Relaxed structures from a DFT study of the hcp Ru(0001) / 7 C atoms per nm² / hcp Ru(0001) junction

They can include metastable forms and reference structures, such as a clean host or a free molecule. Learned potentials proposed many of the starting structures, and made any amorphous part.

The stack (4 C and 90 Ru atoms), relaxed in r2SCAN under constraints:
94
Lattice="8.1127 0 0 -4.0563 7.0258 0 0 0 33" pbc="T T F"
Ru 0 1.561 6.5
Ru 2.704 1.561 6.5
Ru 5.408 1.561 6.5
Ru -1.352 3.903 6.5
Ru 1.352 3.903 6.5
Ru 4.056 3.903 6.5
Ru -2.704 6.245 6.5
Ru 0 6.245 6.5
Ru 2.704 6.245 6.5
Ru 0 0 8.631
Ru 2.704 0 8.631
Ru 5.408 0 8.631
Ru -1.352 2.342 8.631
Ru 1.352 2.342 8.631
Ru 4.056 2.342 8.631
Ru -2.704 4.684 8.631
Ru 0 4.684 8.631
Ru 2.704 4.684 8.631
Ru 0 1.565 10.745
Ru 2.706 1.562 10.737
Ru 5.408 1.564 10.737
Ru 1.353 3.905 10.75
Ru 4.055 3.903 10.738
Ru -2.703 6.245 10.745
Ru -0.001 6.246 10.75
Ru 2.702 6.245 10.745
Ru -1.352 3.903 10.75
Ru 0 0.001 12.891
Ru 2.705 0.005 12.922
Ru 5.407 0.004 12.853
Ru 1.355 2.343 12.853
Ru 4.056 2.343 12.915
Ru 6.757 2.342 12.922
Ru 0 4.685 12.915
Ru 2.707 4.682 12.922
Ru 5.407 4.682 12.854
Ru 2.781 1.539 15.042
Ru -0.031 1.6 15.018
Ru 5.39 1.642 15.041
Ru 3.997 3.85 15.042
Ru -1.284 3.866 15.042
Ru 1.35 3.983 15.041
Ru -0.067 6.206 15.042
Ru 2.687 6.201 15.019
Ru -2.656 6.255 15.018
C 0 0.003 16.246
C 5.336 0.031 16.204
C 1.411 2.394 16.204
C 5.42 4.613 16.204
Ru 1.396 0.784 17.541
Ru 4.049 0.802 17.548
Ru 6.737 0.823 17.544
Ru 2.722 3.125 17.548
Ru 5.398 3.11 17.543
Ru -0.002 3.16 17.518
Ru 1.323 5.448 17.515
Ru 4.033 5.429 17.542
Ru -1.323 5.455 17.518
Ru 0.002 1.574 19.691
Ru 2.708 1.575 19.727
Ru 5.398 1.565 19.726
Ru -1.351 3.906 19.678
Ru 1.352 3.911 19.677
Ru 4.062 3.899 19.727
Ru -2.699 6.243 19.69
Ru -0.003 6.248 19.678
Ru 2.695 6.246 19.691
Ru 1.351 0.786 21.818
Ru 4.056 0.779 21.828
Ru 6.76 0.785 21.818
Ru 0 3.131 21.82
Ru 2.698 3.131 21.828
Ru 5.413 3.131 21.828
Ru -1.35 5.466 21.82
Ru 1.347 5.468 21.82
Ru 4.056 5.47 21.818
Ru -0.001 1.566 23.944
Ru 2.703 1.566 23.944
Ru 5.408 1.566 23.944
Ru -1.353 3.908 23.944
Ru 1.351 3.908 23.944
Ru 4.056 3.908 23.944
Ru -2.705 6.25 23.944
Ru -0.001 6.25 23.944
Ru 2.703 6.25 23.944
Ru 1.351 0.785 26.075
Ru 4.056 0.785 26.075
Ru 6.76 0.785 26.075
Ru -0.001 3.127 26.075
Ru 2.703 3.127 26.075
Ru 5.408 3.127 26.075
Ru -1.353 5.469 26.075
Ru 1.351 5.469 26.075
Ru 4.056 5.469 26.075

The stack (4 C and 90 Ru atoms), relaxed in r2SCAN under constraints:
94
Lattice="8.1127 0 0 -4.0563 7.0258 0 0 0 33" pbc="T T F"
Ru 0 1.561 6.5
Ru 2.704 1.561 6.5
Ru 5.408 1.561 6.5
Ru -1.352 3.903 6.5
Ru 1.352 3.903 6.5
Ru 4.056 3.903 6.5
Ru -2.704 6.245 6.5
Ru 0 6.245 6.5
Ru 2.704 6.245 6.5
Ru 0 0 8.631
Ru 2.704 0 8.631
Ru 5.408 0 8.631
Ru -1.352 2.342 8.631
Ru 1.352 2.342 8.631
Ru 4.056 2.342 8.631
Ru -2.704 4.684 8.631
Ru 0 4.684 8.631
Ru 2.704 4.684 8.631
Ru 0.002 1.557 10.724
Ru 2.698 1.56 10.725
Ru 5.412 1.561 10.731
Ru -1.352 3.897 10.732
Ru 1.354 3.894 10.735
Ru 4.056 3.901 10.723
Ru -2.709 6.247 10.725
Ru -0.002 6.244 10.746
Ru 2.711 6.244 10.735
Ru 5.4 0.008 12.882
Ru -1.354 2.344 12.935
Ru 1.359 2.346 12.918
Ru 4.061 2.343 12.892
Ru -0.01 4.688 12.88
Ru 2.718 4.675 12.936
Ru 5.409 4.676 12.89
Ru -1.351 7.024 12.92
Ru 4.056 7.016 12.918
Ru 4.004 0.76 15.046
Ru 5.429 3.109 15.046
Ru -1.362 5.518 15.047
Ru 6.85 0.819 15.09
Ru 0.012 3.025 15.091
Ru 2.634 3.139 15.065
Ru 1.406 5.433 15.052
Ru 4.006 5.516 15.066
Ru 1.331 0.789 15.2
C 5.467 0.006 16.287
C 3.987 2.341 16.285
C 0.021 4.628 16.286
C 5.372 4.738 16.286
Ru 0.017 1.549 17.435
Ru 2.605 1.524 17.512
Ru 1.389 3.854 17.537
Ru 2.762 6.231 17.537
Ru -2.726 6.342 17.511
Ru 5.447 1.579 17.555
Ru -1.352 3.854 17.554
Ru 3.995 3.933 17.552
Ru -0.026 6.257 17.557
Ru 2.694 0 19.644
Ru 2.688 4.689 19.646
Ru 5.402 0.002 19.691
Ru 8.104 0.007 19.662
Ru 1.338 2.339 19.662
Ru 4.047 2.34 19.696
Ru 6.757 2.338 19.651
Ru -0.009 4.682 19.691
Ru 5.401 4.685 19.697
Ru -0.008 1.561 21.807
Ru 2.693 1.56 21.804
Ru 5.402 1.561 21.818
Ru -1.359 3.902 21.818
Ru 1.345 3.902 21.821
Ru 4.044 3.905 21.802
Ru -2.713 6.249 21.804
Ru -0.009 6.246 21.827
Ru 2.697 6.245 21.822
Ru 2.696 -0.001 23.93
Ru 5.4 -0.001 23.93
Ru 8.104 -0.001 23.93
Ru 1.344 2.341 23.93
Ru 4.048 2.341 23.93
Ru 6.752 2.341 23.93
Ru -0.008 4.683 23.93
Ru 2.696 4.683 23.93
Ru 5.4 4.683 23.93
Ru -0.008 1.561 26.061
Ru 2.696 1.561 26.061
Ru 5.4 1.561 26.061
Ru -1.36 3.903 26.061
Ru 1.344 3.903 26.061
Ru 4.048 3.903 26.061
Ru -2.712 6.245 26.061
Ru -0.008 6.245 26.061
Ru 2.696 6.245 26.061

The stack (4 C and 90 Ru atoms), relaxed in r2SCAN under constraints:
94
Lattice="8.1127 0 0 -4.0563 7.0258 0 0 0 33" pbc="T T F"
Ru 0 1.561 6.5
Ru 2.704 1.561 6.5
Ru 5.408 1.561 6.5
Ru -1.352 3.903 6.5
Ru 1.352 3.903 6.5
Ru 4.056 3.903 6.5
Ru -2.704 6.245 6.5
Ru 0 6.245 6.5
Ru 2.704 6.245 6.5
Ru 0 0 8.631
Ru 2.704 0 8.631
Ru 5.408 0 8.631
Ru -1.352 2.342 8.631
Ru 1.352 2.342 8.631
Ru 4.056 2.342 8.631
Ru -2.704 4.684 8.631
Ru 0 4.684 8.631
Ru 2.704 4.684 8.631
Ru 0.001 1.563 10.742
Ru 1.351 3.903 10.742
Ru 4.057 3.902 10.736
Ru -2.702 6.246 10.736
Ru 2.702 6.247 10.73
Ru 2.704 1.562 10.75
Ru 5.405 1.562 10.755
Ru -1.355 3.906 10.758
Ru -0.001 6.25 10.755
Ru 0.001 0.002 12.867
Ru 2.703 0.01 12.899
Ru 5.401 0.005 12.916
Ru 1.36 2.339 12.908
Ru 4.047 2.339 12.899
Ru 6.757 2.341 12.868
Ru 0 4.688 12.868
Ru 2.703 4.683 12.867
Ru 5.398 4.691 12.917
Ru 0.054 1.575 15.003
Ru 4.103 3.848 15.03
Ru -1.406 3.936 15.004
Ru 1.368 3.851 15.004
Ru -2.632 6.235 15.03
Ru 2.681 6.26 15
Ru 5.306 1.527 15.056
Ru -0.02 6.353 15.055
Ru 2.726 1.552 15.163
C 6.707 2.326 16.206
C 2.75 4.642 16.223
C -0.011 4.743 16.206
C -3.994 7.013 16.224
Ru 4.036 0.795 17.438
Ru 1.418 0.786 17.503
Ru 6.727 0.775 17.538
Ru 0.014 3.117 17.529
Ru 2.734 3.067 17.499
Ru 5.379 3.113 17.52
Ru -1.355 5.5 17.52
Ru 1.343 5.499 17.541
Ru 4.093 5.446 17.551
Ru 0.015 1.555 19.679
Ru 2.722 1.555 19.693
Ru 5.396 1.559 19.667
Ru -1.355 3.908 19.651
Ru 1.369 3.897 19.68
Ru 4.057 3.891 19.713
Ru 2.717 6.242 19.729
Ru -2.691 6.256 19.714
Ru -0.002 6.262 19.667
Ru 1.364 0.784 21.813
Ru 4.063 0.78 21.817
Ru 6.763 0.787 21.807
Ru 0.006 3.123 21.804
Ru 2.71 3.117 21.813
Ru 5.419 3.118 21.813
Ru -1.34 5.462 21.813
Ru 1.351 5.464 21.806
Ru 4.068 5.462 21.811
Ru 0.008 1.56 23.931
Ru 2.712 1.56 23.931
Ru 5.416 1.56 23.931
Ru -1.344 3.902 23.931
Ru 1.36 3.902 23.931
Ru 4.064 3.902 23.931
Ru -2.697 6.244 23.931
Ru 0.008 6.244 23.931
Ru 2.712 6.244 23.931
Ru 1.36 0.78 26.062
Ru 4.064 0.78 26.062
Ru 6.768 0.78 26.062
Ru 0.008 3.122 26.062
Ru 2.712 3.122 26.062
Ru 5.416 3.122 26.062
Ru -1.344 5.464 26.062
Ru 1.36 5.464 26.062
Ru 4.064 5.464 26.062

The stack (4 C and 89 Ru atoms), relaxed in r2SCAN under constraints:
93
Lattice="8.1127 0 0 -4.0563 7.0258 0 0 0 33" pbc="T T F"
Ru 0 1.561 6.5
Ru 2.704 1.561 6.5
Ru 5.408 1.561 6.5
Ru -1.352 3.903 6.5
Ru 1.352 3.903 6.5
Ru 4.056 3.903 6.5
Ru -2.704 6.245 6.5
Ru 0 6.245 6.5
Ru 2.704 6.245 6.5
Ru 0 0 8.631
Ru 2.704 0 8.631
Ru 5.408 0 8.631
Ru -1.352 2.342 8.631
Ru 1.352 2.342 8.631
Ru 4.056 2.342 8.631
Ru -2.704 4.684 8.631
Ru 0 4.684 8.631
Ru 2.704 4.684 8.631
Ru 0.002 1.563 10.747
Ru 2.703 1.564 10.736
Ru 5.407 1.563 10.739
Ru 1.355 3.902 10.727
Ru 4.053 3.903 10.736
Ru 2.704 6.243 10.747
Ru -1.351 3.905 10.758
Ru -2.701 6.243 10.774
Ru -0.001 6.244 10.758
Ru 2.707 0.007 12.908
Ru 5.413 0.001 12.881
Ru 8.111 0 12.864
Ru 1.351 2.349 12.905
Ru 4.061 2.339 12.868
Ru 6.76 2.337 12.881
Ru 0.013 4.676 12.895
Ru 2.697 4.682 12.906
Ru 5.404 4.678 12.909
Ru 0.046 1.581 15.049
Ru 2.633 1.557 15.011
Ru 5.416 1.556 15.038
Ru -1.332 3.985 15.035
Ru 4.025 3.967 15.011
Ru -0.062 6.187 15.037
Ru 2.709 6.196 15.05
Ru 1.368 3.895 15.055
Ru -2.626 6.2 15.056
C -1.298 2.422 16.24
C 3.977 2.389 16.24
C 1.31 6.94 16.241
C -3.995 6.99 16.26
Ru 4.018 0.748 17.471
Ru 1.401 0.797 17.466
Ru 0.057 3.175 17.456
Ru 2.614 3.175 17.45
Ru 5.419 3.174 17.471
Ru 1.336 5.39 17.456
Ru 4.068 5.415 17.466
Ru -1.372 5.477 17.453
Ru 5.431 0.024 19.61
Ru 8.08 0.02 19.614
Ru 1.334 2.337 19.577
Ru 4.063 2.341 19.616
Ru 6.752 2.313 19.609
Ru -2.706 4.693 19.573
Ru -0.011 4.692 19.586
Ru 2.701 4.705 19.576
Ru -1.358 7.025 19.573
Ru 1.347 0.781 21.732
Ru 4.053 0.78 21.725
Ru 6.758 0.783 21.725
Ru -0.007 3.126 21.716
Ru 2.698 3.127 21.7
Ru 5.41 3.128 21.725
Ru -1.357 5.469 21.745
Ru 1.347 5.47 21.716
Ru 4.055 5.472 21.733
Ru 2.701 0.004 23.846
Ru 5.405 0.004 23.846
Ru 8.109 0.004 23.846
Ru 1.349 2.346 23.846
Ru 4.053 2.346 23.846
Ru 6.757 2.346 23.846
Ru -0.004 4.688 23.846
Ru 2.701 4.688 23.846
Ru 5.405 4.688 23.846
Ru 1.349 0.784 25.977
Ru 4.053 0.784 25.977
Ru 6.757 0.784 25.977
Ru -0.004 3.126 25.977
Ru 2.701 3.126 25.977
Ru 5.405 3.126 25.977
Ru -1.356 5.468 25.977
Ru 1.349 5.468 25.977
Ru 4.053 5.468 25.977

One of the parted halves (2 C and 45 Ru atoms), relaxed in r2SCAN with the first 18 atoms held:
47
Lattice="8.1127 0 0 -4.0563 7.0258 0 0 0 33" pbc="T T F"
Ru 0 1.561 6.5
Ru 2.704 1.561 6.5
Ru 5.408 1.561 6.5
Ru -1.352 3.903 6.5
Ru 1.352 3.903 6.5
Ru 4.056 3.903 6.5
Ru -2.704 6.245 6.5
Ru 0 6.245 6.5
Ru 2.704 6.245 6.5
Ru 0 0 8.631
Ru 2.704 0 8.631
Ru 5.408 0 8.631
Ru -1.352 2.342 8.631
Ru 1.352 2.342 8.631
Ru 4.056 2.342 8.631
Ru -2.704 4.684 8.631
Ru 0 4.684 8.631
Ru 2.704 4.684 8.631
Ru 2.704 1.56 10.745
Ru 5.41 1.56 10.745
Ru -1.358 3.899 10.744
Ru 1.359 3.899 10.744
Ru 4.057 3.902 10.746
Ru 0 6.251 10.745
Ru 0 1.569 10.765
Ru -2.696 6.24 10.765
Ru 2.697 6.24 10.765
Ru 0.001 -0.001 12.853
Ru -1.346 2.343 12.914
Ru 1.347 2.343 12.914
Ru 4.057 2.34 12.919
Ru -2.7 4.686 12.915
Ru 0 4.685 12.907
Ru 2.701 4.686 12.915
Ru -1.354 7.02 12.915
Ru 1.355 7.02 12.914
Ru 2.669 1.54 15.003
Ru 5.445 1.54 15.003
Ru 0.001 1.659 15.036
Ru -1.301 3.931 14.957
Ru 1.303 3.931 14.957
Ru 4.057 3.947 15.002
Ru -2.621 6.195 15.034
Ru 0.001 6.19 14.958
Ru 2.623 6.196 15.034
C 0.001 0.003 16.006
C 4.057 2.345 16.033

One of the parted halves (2 C and 45 Ru atoms), relaxed in r2SCAN with the first 18 atoms held:
47
Lattice="8.1127 0 0 -4.0563 7.0258 0 0 0 33" pbc="T T F"
Ru -0.001 0.005 23.906
Ru 2.703 0.005 23.906
Ru 5.407 0.005 23.906
Ru -1.353 2.346 23.906
Ru 1.351 2.346 23.906
Ru 4.055 2.346 23.906
Ru -2.705 4.688 23.906
Ru -0.001 4.688 23.906
Ru 2.703 4.688 23.906
Ru 1.351 0.785 26.037
Ru 4.055 0.785 26.037
Ru 6.76 0.785 26.037
Ru -0.001 3.127 26.037
Ru 2.703 3.127 26.037
Ru 5.407 3.127 26.037
Ru -1.353 5.469 26.037
Ru 1.351 5.469 26.037
Ru 4.055 5.469 26.037
C 5.408 0.001 16.504
C 1.352 2.343 16.529
Ru 1.351 0.688 17.501
Ru 4.02 0.806 17.534
Ru 6.795 0.806 17.534
Ru -0.082 3.176 17.503
Ru 2.785 3.177 17.503
Ru 1.351 5.425 17.535
Ru 5.408 3.182 17.579
Ru -1.403 5.441 17.58
Ru 4.105 5.441 17.58
Ru 0.004 0.003 19.623
Ru 2.698 0.003 19.623
Ru 5.408 0.007 19.619
Ru -1.351 2.352 19.623
Ru 4.053 2.352 19.623
Ru -2.705 4.687 19.63
Ru -0.004 4.686 19.623
Ru 2.707 4.686 19.623
Ru 1.351 2.347 19.684
Ru 1.351 0.777 21.772
Ru 4.054 0.787 21.792
Ru 6.761 0.787 21.792
Ru -0.009 3.132 21.772
Ru 2.711 3.132 21.773
Ru 5.407 3.121 21.792
Ru -1.347 5.474 21.793
Ru 1.351 5.471 21.791
Ru 4.049 5.474 21.793

One of the parted halves (3 C and 45 Ru atoms), relaxed in r2SCAN with the first 18 atoms held:
48
Lattice="8.1127 0 0 -4.0563 7.0258 0 0 0 33" pbc="T T F"
Ru 0 1.561 6.5
Ru 2.704 1.561 6.5
Ru 5.408 1.561 6.5
Ru -1.352 3.903 6.5
Ru 1.352 3.903 6.5
Ru 4.056 3.903 6.5
Ru -2.704 6.245 6.5
Ru 0 6.245 6.5
Ru 2.704 6.245 6.5
Ru 0 0 8.631
Ru 2.704 0 8.631
Ru 5.408 0 8.631
Ru -1.352 2.342 8.631
Ru 1.352 2.342 8.631
Ru 4.056 2.342 8.631
Ru -2.704 4.684 8.631
Ru 0 4.684 8.631
Ru 2.704 4.684 8.631
Ru -0.007 1.557 10.745
Ru 2.711 1.557 10.746
Ru 5.408 1.568 10.746
Ru -1.345 3.899 10.746
Ru 1.352 3.91 10.746
Ru 4.049 3.899 10.746
Ru -0.007 6.241 10.745
Ru 2.711 6.241 10.746
Ru -2.704 6.252 10.746
Ru -1.352 2.341 12.908
Ru 1.352 2.341 12.896
Ru 4.057 2.341 12.908
Ru -2.704 4.683 12.897
Ru 0 4.683 12.908
Ru 2.704 4.683 12.909
Ru -4.056 7.025 12.908
Ru -1.352 7.025 12.908
Ru 1.352 7.025 12.897
Ru -0.027 1.545 15.008
Ru 2.732 1.545 15.009
Ru 5.408 1.597 15.008
Ru -1.324 3.887 15.009
Ru 1.352 3.939 15.008
Ru 4.029 3.887 15.008
Ru -0.028 6.229 15.009
Ru 2.732 6.229 15.008
Ru -2.704 6.281 15.008
C 5.408 0.005 16.056
C 1.352 2.347 16.057
C -2.704 4.689 16.057

One of the parted halves (1 C and 45 Ru atoms), relaxed in r2SCAN with the first 18 atoms held:
46
Lattice="8.1127 0 0 -4.0563 7.0258 0 0 0 33" pbc="T T F"
Ru -0.001 0.005 23.906
Ru 2.703 0.005 23.906
Ru 5.407 0.005 23.906
Ru -1.353 2.346 23.906
Ru 1.351 2.346 23.906
Ru 4.055 2.346 23.906
Ru -2.705 4.688 23.906
Ru -0.001 4.688 23.906
Ru 2.703 4.688 23.906
Ru 1.351 0.785 26.037
Ru 4.055 0.785 26.037
Ru 6.76 0.785 26.037
Ru -0.001 3.127 26.037
Ru 2.703 3.127 26.037
Ru 5.407 3.127 26.037
Ru -1.353 5.469 26.037
Ru 1.351 5.469 26.037
Ru 4.055 5.469 26.037
C 0 0.004 16.542
Ru 1.429 0.833 17.513
Ru 6.683 0.833 17.513
Ru 4.057 5.38 17.513
Ru 4.056 0.775 17.569
Ru 2.693 3.136 17.57
Ru 5.42 3.135 17.569
Ru 0 3.187 17.585
Ru -1.301 5.441 17.585
Ru 1.3 5.441 17.585
Ru 2.701 0.003 19.623
Ru 5.411 0.003 19.623
Ru -1.35 2.347 19.623
Ru 1.349 2.347 19.624
Ru 4.056 2.346 19.632
Ru -2.704 4.691 19.625
Ru 0 4.688 19.629
Ru 2.703 4.692 19.625
Ru 0 0.006 19.665
Ru 1.356 0.79 21.774
Ru 4.056 0.783 21.771
Ru 6.755 0.79 21.774
Ru -0.001 3.129 21.795
Ru 2.701 3.13 21.77
Ru 5.41 3.13 21.77
Ru -1.354 5.472 21.795
Ru 1.352 5.472 21.795
Ru 4.056 5.467 21.773

One of the parted halves (2 C and 45 Ru atoms), relaxed in r2SCAN with the first 18 atoms held:
47
Lattice="8.1127 0 0 -4.0563 7.0258 0 0 0 33" pbc="T T F"
Ru 0 1.561 6.5
Ru 2.704 1.561 6.5
Ru 5.408 1.561 6.5
Ru -1.352 3.903 6.5
Ru 1.352 3.903 6.5
Ru 4.056 3.903 6.5
Ru -2.704 6.245 6.5
Ru 0 6.245 6.5
Ru 2.704 6.245 6.5
Ru 0 0 8.631
Ru 2.704 0 8.631
Ru 5.408 0 8.631
Ru -1.352 2.342 8.631
Ru 1.352 2.342 8.631
Ru 4.056 2.342 8.631
Ru -2.704 4.684 8.631
Ru 0 4.684 8.631
Ru 2.704 4.684 8.631
Ru 0 1.567 10.745
Ru -1.353 3.901 10.745
Ru 1.353 3.901 10.746
Ru -2.698 6.24 10.744
Ru 0 6.243 10.747
Ru 2.698 6.24 10.744
Ru 2.697 1.556 10.765
Ru 5.416 1.556 10.765
Ru 4.056 3.911 10.765
Ru 0 0.001 12.907
Ru 2.701 0.002 12.915
Ru 5.412 0.002 12.915
Ru 1.354 2.336 12.915
Ru 4.056 2.341 12.853
Ru 6.759 2.336 12.914
Ru 0 4.681 12.919
Ru 2.709 4.685 12.914
Ru 5.404 4.685 12.914
Ru 0 1.506 14.958
Ru 2.622 1.511 15.035
Ru 5.491 1.511 15.034
Ru -1.387 3.881 15.003
Ru 1.388 3.881 15.003
Ru 4.056 4 15.036
Ru -2.754 6.272 14.957
Ru 0 6.288 15.003
Ru 2.754 6.272 14.957
C 4.057 2.344 16.007
C 0 4.686 16.033

One of the parted halves (2 C and 45 Ru atoms), relaxed in r2SCAN with the first 18 atoms held:
47
Lattice="8.1127 0 0 -4.0563 7.0258 0 0 0 33" pbc="T T F"
Ru -0.001 0.005 23.906
Ru 2.703 0.005 23.906
Ru 5.407 0.005 23.906
Ru -1.353 2.346 23.906
Ru 1.351 2.346 23.906
Ru 4.055 2.346 23.906
Ru -2.705 4.688 23.906
Ru -0.001 4.688 23.906
Ru 2.703 4.688 23.906
Ru 1.351 0.785 26.037
Ru 4.055 0.785 26.037
Ru 6.76 0.785 26.037
Ru -0.001 3.127 26.037
Ru 2.703 3.127 26.037
Ru 5.407 3.127 26.037
Ru -1.353 5.469 26.037
Ru 1.351 5.469 26.037
Ru 4.055 5.469 26.037
C 5.407 0.001 16.531
C -2.705 4.686 16.504
Ru 3.973 0.835 17.503
Ru 6.841 0.835 17.503
Ru 5.407 3.084 17.535
Ru 1.351 5.371 17.502
Ru -1.318 5.49 17.534
Ru 4.02 5.49 17.534
Ru 1.351 0.84 17.579
Ru 0.049 3.099 17.58
Ru 2.653 3.099 17.58
Ru -0.003 0.01 19.623
Ru 2.705 0.011 19.623
Ru -1.35 2.344 19.623
Ru 1.351 2.346 19.63
Ru 4.052 2.344 19.623
Ru -2.705 4.69 19.619
Ru 0.004 4.687 19.623
Ru 2.698 4.687 19.623
Ru 5.407 0.005 19.684
Ru 1.351 0.779 21.793
Ru 4.048 0.79 21.773
Ru 6.767 0.79 21.773
Ru -0.008 3.132 21.793
Ru 2.71 3.132 21.793
Ru 5.407 3.129 21.791
Ru -1.352 5.471 21.792
Ru 1.351 5.461 21.772
Ru 4.054 5.471 21.792

One of the parted halves (3 C and 45 Ru atoms), relaxed in r2SCAN with the first 18 atoms held:
48
Lattice="8.1127 0 0 -4.0563 7.0258 0 0 0 33" pbc="T T F"
Ru 0 1.561 6.5
Ru 2.704 1.561 6.5
Ru 5.408 1.561 6.5
Ru -1.352 3.903 6.5
Ru 1.352 3.903 6.5
Ru 4.056 3.903 6.5
Ru -2.704 6.245 6.5
Ru 0 6.245 6.5
Ru 2.704 6.245 6.5
Ru 0 0 8.631
Ru 2.704 0 8.631
Ru 5.408 0 8.631
Ru -1.352 2.342 8.631
Ru 1.352 2.342 8.631
Ru 4.056 2.342 8.631
Ru -2.704 4.684 8.631
Ru 0 4.684 8.631
Ru 2.704 4.684 8.631
Ru 0 1.568 10.746
Ru 2.698 1.557 10.745
Ru 5.415 1.557 10.746
Ru -1.359 3.899 10.746
Ru 1.359 3.899 10.746
Ru 4.056 3.91 10.746
Ru -2.697 6.241 10.745
Ru 2.698 6.241 10.745
Ru 0 6.252 10.746
Ru -1.352 2.34 12.908
Ru 1.352 2.34 12.908
Ru 4.057 2.34 12.896
Ru 0 4.682 12.897
Ru 2.705 4.682 12.908
Ru 5.408 4.682 12.908
Ru -1.352 7.024 12.908
Ru 1.352 7.024 12.909
Ru 4.056 7.024 12.896
Ru 2.677 1.543 15.009
Ru 5.435 1.543 15.009
Ru 0 1.595 15.008
Ru -1.379 3.885 15.009
Ru 1.379 3.885 15.009
Ru 4.056 3.937 15.008
Ru -2.677 6.226 15.009
Ru 2.677 6.227 15.009
Ru 0 6.279 15.008
C 0 0.003 16.057
C 4.056 2.345 16.056
C 0 4.687 16.058

One of the parted halves (1 C and 45 Ru atoms), relaxed in r2SCAN with the first 18 atoms held:
46
Lattice="8.1127 0 0 -4.0563 7.0258 0 0 0 33" pbc="T T F"
Ru -0.001 0.005 23.906
Ru 2.703 0.005 23.906
Ru 5.407 0.005 23.906
Ru -1.353 2.346 23.906
Ru 1.351 2.346 23.906
Ru 4.055 2.346 23.906
Ru -2.705 4.688 23.906
Ru -0.001 4.688 23.906
Ru 2.703 4.688 23.906
Ru 1.351 0.785 26.037
Ru 4.055 0.785 26.037
Ru 6.76 0.785 26.037
Ru -0.001 3.127 26.037
Ru 2.703 3.127 26.037
Ru 5.407 3.127 26.037
Ru -1.353 5.469 26.037
Ru 1.351 5.469 26.037
Ru 4.055 5.469 26.037
C 5.407 0.003 16.541
Ru 3.977 0.831 17.513
Ru 6.836 0.831 17.514
Ru 1.35 5.381 17.513
Ru 1.351 0.773 17.568
Ru -0.014 3.136 17.569
Ru 2.715 3.135 17.57
Ru 5.407 3.186 17.585
Ru -1.406 5.44 17.585
Ru 4.107 5.441 17.585
Ru 2.706 0.003 19.623
Ru 8.108 0.003 19.623
Ru 1.351 2.346 19.632
Ru 4.058 2.347 19.623
Ru 6.756 2.347 19.624
Ru -2.706 4.687 19.628
Ru -0.001 4.691 19.625
Ru 2.704 4.691 19.625
Ru 5.407 0.006 19.665
Ru 1.351 0.783 21.771
Ru 4.05 0.79 21.774
Ru 6.764 0.79 21.774
Ru -0.004 3.13 21.77
Ru 2.706 3.13 21.77
Ru 5.408 3.129 21.796
Ru -1.352 5.472 21.795
Ru 1.351 5.467 21.773
Ru 4.054 5.472 21.795

One of the parted halves (1 C and 45 Ru atoms), relaxed in r2SCAN with the first 18 atoms held:
46
Lattice="8.1127 0 0 -4.0563 7.0258 0 0 0 33" pbc="T T F"
Ru 0 1.561 6.5
Ru 2.704 1.561 6.5
Ru 5.408 1.561 6.5
Ru -1.352 3.903 6.5
Ru 1.352 3.903 6.5
Ru 4.056 3.903 6.5
Ru -2.704 6.245 6.5
Ru 0 6.245 6.5
Ru 2.704 6.245 6.5
Ru 0 0 8.631
Ru 2.704 0 8.631
Ru 5.408 0 8.631
Ru -1.352 2.342 8.631
Ru 1.352 2.342 8.631
Ru 4.056 2.342 8.631
Ru -2.704 4.684 8.631
Ru 0 4.684 8.631
Ru 2.704 4.684 8.631
Ru 2.704 1.559 10.742
Ru 5.409 1.559 10.742
Ru 4.057 3.902 10.742
Ru 0 1.564 10.764
Ru -1.354 3.901 10.767
Ru 1.355 3.901 10.767
Ru -2.699 6.241 10.763
Ru 0 6.247 10.766
Ru 2.7 6.241 10.763
Ru 2.702 0.002 12.914
Ru 5.412 0.002 12.914
Ru 1.353 2.34 12.913
Ru 4.057 2.343 12.909
Ru 6.761 2.34 12.913
Ru 0 4.685 12.905
Ru 2.708 4.684 12.914
Ru 5.406 4.684 12.914
Ru -4.056 7.025 12.873
Ru 2.757 1.59 14.952
Ru 5.357 1.59 14.952
Ru 0.001 1.651 15.024
Ru 4.057 3.844 14.953
Ru -1.363 3.896 14.968
Ru 1.364 3.896 14.968
Ru -2.626 6.199 15.024
Ru 2.628 6.199 15.024
Ru 0.001 6.257 14.969
C 0.001 0.001 15.994

One of the parted halves (3 C and 45 Ru atoms), relaxed in r2SCAN with the first 18 atoms held:
48
Lattice="8.1127 0 0 -4.0563 7.0258 0 0 0 33" pbc="T T F"
Ru -0.001 0.005 23.906
Ru 2.703 0.005 23.906
Ru 5.407 0.005 23.906
Ru -1.353 2.346 23.906
Ru 1.351 2.346 23.906
Ru 4.055 2.346 23.906
Ru -2.705 4.688 23.906
Ru -0.001 4.688 23.906
Ru 2.703 4.688 23.906
Ru 1.351 0.785 26.037
Ru 4.055 0.785 26.037
Ru 6.76 0.785 26.037
Ru -0.001 3.127 26.037
Ru 2.703 3.127 26.037
Ru 5.407 3.127 26.037
Ru -1.353 5.469 26.037
Ru 1.351 5.469 26.037
Ru 4.055 5.469 26.037
C 1.352 2.341 16.48
C 5.408 4.683 16.481
C 1.35 7.025 16.48
Ru 1.351 0.749 17.53
Ru 4.028 0.801 17.529
Ru 6.786 0.801 17.529
Ru -0.028 3.143 17.529
Ru 2.73 3.143 17.529
Ru 5.407 3.091 17.53
Ru 1.35 5.433 17.529
Ru -1.327 5.485 17.53
Ru 4.028 5.485 17.528
Ru -0.001 0.005 19.629
Ru 2.703 0.005 19.63
Ru 5.408 0.005 19.641
Ru -1.353 2.347 19.629
Ru 1.351 2.347 19.641
Ru 4.056 2.347 19.63
Ru -2.705 4.689 19.641
Ru -0.001 4.689 19.629
Ru 2.703 4.689 19.629
Ru 1.351 0.778 21.792
Ru 4.049 0.789 21.792
Ru 6.767 0.789 21.792
Ru -0.008 3.131 21.792
Ru 2.71 3.131 21.792
Ru 5.407 3.12 21.792
Ru -1.346 5.473 21.792
Ru 1.351 5.462 21.791
Ru 4.048 5.473 21.792
